Relaxed point defects in InAsS3 (Cmc21)

Each is one defect in a periodic cell, named by the atoms that it adds and removes. Nearby atoms may have rearranged, and its site needn't be the most stable one. Unless it was free, the lattice is the bulk crystal's, which may come from another functional.

In in place of one S atom (As10In11S29, charge +3), loosely relaxed in r2SCAN+rVV10:
50
Lattice="7.3839 0 -6.3134 5.5379 9.3565 0 5.5379 -9.3565 6.3134" pbc="T T T"
S 9.198 4.669 -5.338
S 11.101 7.681 -4.398
S 9.13 -1.615 -4.261
S 11.097 1.47 -4.058
In 7.396 0.363 -3.347
In 12.943 6.089 -3.249
In 9.178 6.382 -3.232
As 12.978 2.619 -3.078
As 9.488 2.796 -3.045
S 9.274 -4.73 -2.183
S 10.924 4.536 -2.238
S 7.395 4.862 -2.147
S 7.264 -1.58 -1.24
S 3.635 -1.46 -1.065
S 11.11 -1.471 -1.054
S 14.828 -1.469 -1.147
S 9.289 1.634 -1.061
S 12.913 1.554 -1.065
S 5.477 1.652 -1.109
S 16.641 1.676 -1.018
In 12.885 -5.994 -0.221
As 9.39 -2.771 -0.06
As 5.425 -2.66 -0.096
As 13.01 -2.586 -0.083
As 7.36 6.557 -0.14
In 7.376 3.042 0.006
In 9.195 -6.352 0.066
In 3.623 3.036 0.079
In 11.1 3.06 0.145
S 7.399 -4.715 0.93
S 11 -4.57 0.908
S 5.513 4.64 0.91
S 9.186 4.666 0.956
S 5.48 -1.557 1.896
S 9.26 -1.59 1.934
S 12.953 -1.48 1.921
S 7.392 1.442 2.204
S 11.087 1.47 2.235
S 9.214 -7.867 2.262
In 7.388 -2.993 2.963
In 3.658 -3.006 3.092
In 11.129 -2.967 3.068
As 7.267 -6.659 3.219
As 10.8 -6.535 3.234
As 9.134 2.733 3.198
S 5.594 -4.597 3.967
S 9.386 -4.771 4.073
S 11.071 -1.489 5.246
S 7.285 -7.711 5.309
As 9.275 -2.739 6.178

In in place of one S atom (As10In11S29, charge +5), loosely relaxed in r2SCAN+rVV10:
50
Lattice="7.3839 0 -6.3134 5.5379 9.3565 0 5.5379 -9.3565 6.3134" pbc="T T T"
S 9.173 4.67 -5.328
S 11.082 7.706 -4.382
S 8.95 -1.381 -4.082
S 11.141 1.482 -4.138
In 12.905 6.062 -3.322
In 9.16 6.477 -3.285
As 9.567 2.861 -3.167
In 10.946 -2.887 -3.145
As 13.029 2.592 -3.132
In 7.727 0.052 -2.366
S 9.294 -4.682 -2.244
S 10.881 4.501 -2.23
S 7.362 5.037 -2.055
S 5.722 1.523 -1.389
S 14.833 -1.415 -1.16
S 7.15 -1.918 -1.074
S 3.557 -1.463 -1.051
S 12.917 1.546 -1.103
S 9.34 1.598 -1.137
S 11.112 -1.428 -0.991
S 16.709 1.687 -1.024
In 12.928 -5.974 -0.283
As 7.261 6.567 -0.232
As 16.584 -2.663 -0.12
As 12.991 -2.54 -0.092
In 9.221 -6.379 0
As 9.439 -2.867 -0.025
As 5.181 -2.795 -0.027
In 7.408 2.977 0.021
In 3.612 3.096 0.032
In 11.19 3.071 0.174
S 5.537 4.565 0.839
S 7.467 -4.703 0.917
S 11.014 -4.535 0.911
S 9.185 4.571 0.959
S 5.33 -1.56 1.879
S 9.187 -1.593 1.918
S 12.929 -1.408 1.893
S 9.238 -7.851 2.194
S 7.412 1.396 2.191
S 11.101 1.447 2.215
In 7.287 -2.935 2.927
In 11.083 -2.862 3.036
As 10.794 -6.45 3.094
As 7.306 -6.655 3.172
As 9.201 2.741 3.17
S 5.566 -4.577 3.924
S 9.43 -4.855 4.053
S 11.049 -1.448 5.239
S 7.374 -7.709 5.267

In in place of one S atom (As10In11S29, charge -1), loosely relaxed in r2SCAN+rVV10:
50
Lattice="7.3839 0 -6.3134 5.5379 9.3565 0 5.5379 -9.3565 6.3134" pbc="T T T"
S 9.275 4.859 -5.429
S 11.138 7.803 -4.353
S 9.167 -1.584 -4.26
S 11.065 1.446 -4.128
In 7.254 0.268 -3.379
As 5.47 2.316 -3.2
As 9.129 2.257 -3.169
In 12.931 6.187 -3.178
In 9.276 6.298 -3.209
As 12.857 2.72 -3.14
S 9.317 -4.661 -2.227
S 11.086 4.725 -2.219
S 7.437 4.811 -2.164
S 7.238 -1.396 -1.203
S 16.549 1.635 -1.178
S 11.147 -1.467 -1.058
S 14.801 -1.476 -1.117
S 3.632 -1.442 -1.064
S 12.864 1.636 -1.124
S 5.429 1.638 -0.939
S 9.263 1.624 -0.944
As 13.07 -2.711 -0.076
As 5.507 -2.563 -0.125
As 7.338 6.624 -0.144
In 9.212 -6.312 0.017
As 9.517 -2.762 -0.003
In 3.596 3.113 -0.02
In 7.347 3.128 -0.024
In 11.053 3.187 0.037
In 12.883 -6.557 0.478
S 7.408 -4.674 0.892
S 10.967 -4.489 0.864
S 5.49 4.731 0.907
S 9.181 4.763 0.931
S 5.538 -1.501 1.944
S 9.291 -1.587 1.967
S 12.982 -1.588 1.971
S 9.177 -7.946 2.11
S 7.335 1.563 2.142
S 11.118 1.544 2.167
In 7.38 -3.056 3.012
In 11.134 -3.066 3.107
In 3.777 -3.025 3.101
As 7.254 -6.614 3.194
As 9.134 2.787 3.2
S 5.597 -4.609 4.095
S 9.257 -4.518 4.16
S 7.339 -7.726 5.179
S 11.128 -1.467 5.208
As 9.226 -2.815 6.149

In in place of one S atom (As10In11S29, charge -3), loosely relaxed in r2SCAN+rVV10:
50
Lattice="7.3839 0 -6.3134 5.5379 9.3565 0 5.5379 -9.3565 6.3134" pbc="T T T"
S 9.284 4.801 -5.406
In 7.295 0.618 -4.432
S 9.275 -1.583 -4.237
S 11.079 7.815 -4.218
S 11.058 1.498 -4.098
As 5.469 2.375 -3.195
As 9.08 2.408 -3.154
In 9.282 6.281 -3.161
As 12.811 2.793 -3.142
In 12.93 6.347 -3.126
S 9.282 -4.639 -2.212
S 11.162 4.72 -2.169
S 7.448 4.766 -2.178
S 16.542 1.601 -1.232
S 12.895 1.622 -1.132
S 3.656 -1.452 -0.987
S 11.12 -1.489 -1.007
S 14.75 -1.492 -1.007
S 7.259 -1.415 -1.044
S 5.459 1.614 -1.017
S 9.224 1.612 -1.014
As 5.626 -2.633 -0.053
As 7.403 6.683 -0.069
In 9.225 -6.311 -0.016
As 16.558 -2.836 -0.027
As 12.97 -2.7 -0.01
In 3.624 3.055 -0.003
In 7.332 3.142 -0.047
In 11.05 3.128 0.002
As 9.424 -2.778 0.071
In 12.915 -6.417 0.173
S 7.407 -4.663 0.933
S 10.952 -4.541 0.911
S 9.199 4.69 0.935
S 5.472 4.724 0.971
S 5.589 -1.553 2.03
S 9.254 -1.602 2.044
S 12.926 -1.591 2.02
S 9.176 -7.975 2.072
S 11.114 1.513 2.133
S 7.313 1.566 2.092
As 7.348 -6.725 3.118
In 3.772 -3.07 3.111
In 7.375 -3.101 3.132
As 9.097 2.754 3.139
In 11.116 -3.077 3.202
S 5.546 -4.65 4.125
S 9.234 -4.505 4.25
S 7.405 -7.811 5.098
S 11.162 -1.468 5.273

In in place of one S atom (As10In11S29, charge +2, atomic moments summing to 0.6 μB), loosely relaxed in r2SCAN+rVV10:
50
Lattice="7.3839 0 -6.3134 5.5379 9.3565 0 5.5379 -9.3565 6.3134" pbc="T T T"
S 9.176 4.629 -5.322
S 11.122 7.737 -4.365
S 9.12 -1.584 -4.266
S 11.101 1.436 -4.08
In 7.31 0.325 -3.383
In 11.072 -2.949 -3.202
In 12.925 6.124 -3.189
In 9.244 6.306 -3.192
As 5.37 2.543 -3.139
As 9.283 2.466 -3.117
As 12.901 2.67 -3.098
S 9.319 -4.687 -2.206
S 11.04 4.639 -2.24
S 7.413 4.812 -2.128
S 7.319 -1.489 -1.191
S 14.821 -1.448 -1.101
S 12.895 1.591 -1.09
S 16.614 1.702 -1.068
S 3.638 -1.473 -1.043
S 11.13 -1.447 -1.019
S 5.447 1.612 -1.05
S 9.274 1.602 -1.002
In 12.874 -5.982 -0.266
As 5.477 -2.64 -0.079
As 13.038 -2.599 -0.057
As 7.375 6.554 -0.124
In 9.181 -6.323 0.046
As 9.401 -2.725 -0.032
In 3.606 3.076 0.027
In 7.359 3.07 -0.007
In 11.079 3.136 0.061
S 7.399 -4.689 0.933
S 11 -4.605 0.914
S 5.502 4.667 0.916
S 9.179 4.735 0.946
S 5.532 -1.545 1.935
S 9.292 -1.576 1.954
S 12.979 -1.556 1.975
S 9.179 -7.929 2.222
S 7.376 1.493 2.183
S 11.108 1.523 2.173
In 7.446 -3.013 3.033
In 11.132 -3.059 3.089
As 7.278 -6.653 3.18
As 9.103 2.784 3.162
S 5.577 -4.582 3.952
S 9.318 -4.639 4.119
S 11.056 -1.51 5.24
S 7.271 -7.709 5.272
As 9.293 -2.769 6.165

In in place of one S atom (As10In11S29, charge -2, atomic moments summing to 0.6 μB), relaxed in r2SCAN+rVV10:
50
Lattice="7.3839 0 -6.3134 5.5379 9.3565 0 5.5379 -9.3565 6.3134" pbc="T T T"
S 9.248 4.783 -5.398
S 9.245 -1.564 -4.262
S 11.107 7.821 -4.27
In 7.295 0.639 -4.236
S 11.081 1.474 -4.098
As 5.442 2.349 -3.168
In 9.273 6.268 -3.169
As 9.144 2.351 -3.128
As 12.838 2.782 -3.142
In 12.94 6.334 -3.136
S 9.291 -4.64 -2.225
S 11.149 4.74 -2.187
S 7.43 4.769 -2.167
S 16.521 1.606 -1.228
S 7.252 -1.406 -1.073
S 12.879 1.643 -1.126
S 3.647 -1.466 -1.021
S 11.128 -1.492 -1.017
S 14.764 -1.488 -1.031
S 5.439 1.607 -0.984
S 9.248 1.592 -0.982
As 16.596 -2.811 -0.06
As 5.616 -2.614 -0.07
As 7.397 6.653 -0.085
In 9.215 -6.303 -0.003
As 9.452 -2.774 0.037
As 13.015 -2.73 -0.029
In 3.615 3.087 -0.003
In 7.333 3.132 -0.045
In 11.046 3.154 0.02
In 12.894 -6.49 0.195
S 7.399 -4.664 0.927
S 10.968 -4.553 0.902
S 9.18 4.711 0.941
S 5.474 4.723 0.96
S 9.274 -1.609 2.016
S 12.949 -1.613 2.013
S 5.578 -1.54 2.017
S 9.159 -7.96 2.093
S 11.111 1.523 2.141
S 7.32 1.567 2.109
As 7.306 -6.677 3.14
In 7.381 -3.081 3.108
In 3.776 -3.048 3.114
As 9.101 2.774 3.15
In 11.117 -3.085 3.172
S 5.56 -4.645 4.127
S 9.237 -4.52 4.216
S 7.393 -7.784 5.117
S 11.119 -1.475 5.272

In in place of one As atom (As9In11S30, charge -2), loosely relaxed in r2SCAN+rVV10:
50
Lattice="7.3839 0 -6.3134 5.5379 9.3565 0 5.5379 -9.3565 6.3134" pbc="T T T"
S 9.222 4.665 -5.309
S 9.212 -1.62 -4.292
S 11.085 7.751 -4.27
S 10.985 1.488 -4.199
S 7.474 1.442 -4.062
As 12.978 2.646 -3.256
As 5.437 2.651 -3.21
As 9.213 2.69 -3.152
In 12.937 6.267 -3.175
In 9.243 6.289 -3.115
S 9.243 -4.66 -2.219
S 11.093 4.77 -2.173
S 7.423 4.721 -2.134
S 5.454 1.597 -1.159
S 10.863 -1.377 -1.109
S 15.019 -1.356 -1.108
S 9.236 1.603 -1.075
S 12.985 1.592 -1.112
S 16.769 1.65 -1.108
S 3.662 -1.505 -0.955
S 7.36 -1.484 -0.998
As 9.224 -2.656 -0.062
In 12.945 -2.482 -0.099
In 3.646 3.105 -0.065
In 11.106 3.075 -0.138
In 9.268 -6.259 -0.03
As 5.562 -2.776 0.02
As 16.658 -2.653 -0.032
In 7.358 3.02 0.021
As 7.43 6.584 -0.012
In 12.918 -6.292 0.2
S 7.318 -4.708 0.963
S 11.079 -4.623 0.951
S 5.533 4.62 0.958
S 9.254 4.671 0.953
S 9.508 -7.904 1.963
S 5.521 -1.619 2.046
S 9.237 -1.621 2.01
S 11.086 1.101 1.992
S 7.136 1.429 2.036
S 12.939 -1.629 2.188
In 3.667 -3.084 3.128
In 7.417 -3.048 3.134
As 6.84 -6.791 3.207
In 11.095 -3.123 3.177
As 9.812 2.595 3.197
S 9.228 -4.653 4.09
S 5.566 -4.266 4.481
S 7.257 -7.742 5.232
S 11.087 -1.5 5.322

In in place of one As atom (As9In11S30, charge -1, atomic moments summing to 0.6 μB), loosely relaxed in r2SCAN+rVV10:
50
Lattice="7.3839 0 -6.3134 5.5379 9.3565 0 5.5379 -9.3565 6.3134" pbc="T T T"
S 9.193 4.673 -5.342
S 9.238 -1.609 -4.315
S 11.092 7.772 -4.306
S 11.101 1.504 -4.16
S 7.459 1.445 -4.092
As 5.459 2.685 -3.163
In 9.264 6.303 -3.157
In 12.935 6.3 -3.188
As 9.148 2.726 -3.128
As 12.832 2.732 -3.143
S 9.258 -4.672 -2.209
S 7.46 4.669 -2.172
S 11.13 4.706 -2.189
S 10.94 -1.47 -1.124
S 14.973 -1.468 -1.129
S 5.485 1.605 -1.113
S 9.198 1.614 -1.085
S 12.898 1.602 -1.092
S 16.586 1.604 -1.117
S 3.695 -1.504 -0.986
S 7.351 -1.488 -1.025
In 12.971 -2.751 -0.091
As 9.293 -2.69 -0.062
In 9.216 -6.279 0.011
As 5.59 -2.722 -0.012
As 16.661 -2.678 -0.049
In 11.056 3.044 0.021
In 3.659 3.098 -0.009
In 7.348 3.057 0.005
As 7.427 6.625 -0.017
In 12.893 -6.373 0.077
S 11.093 -4.658 0.929
S 7.355 -4.714 0.968
S 5.538 4.62 0.98
S 9.227 4.652 0.969
S 5.561 -1.604 2.022
S 9.278 -1.586 1.967
S 9.397 -7.88 2.098
S 12.947 -1.639 2.147
S 7.374 1.494 2.176
S 11.045 1.451 2.179
In 3.701 -3.078 3.11
In 7.467 -3.052 3.089
In 11.124 -3.075 3.145
As 7.204 -6.691 3.165
As 9.137 2.684 3.168
S 9.294 -4.669 4.092
S 5.606 -4.49 4.284
S 7.338 -7.742 5.201
S 11.096 -1.492 5.311
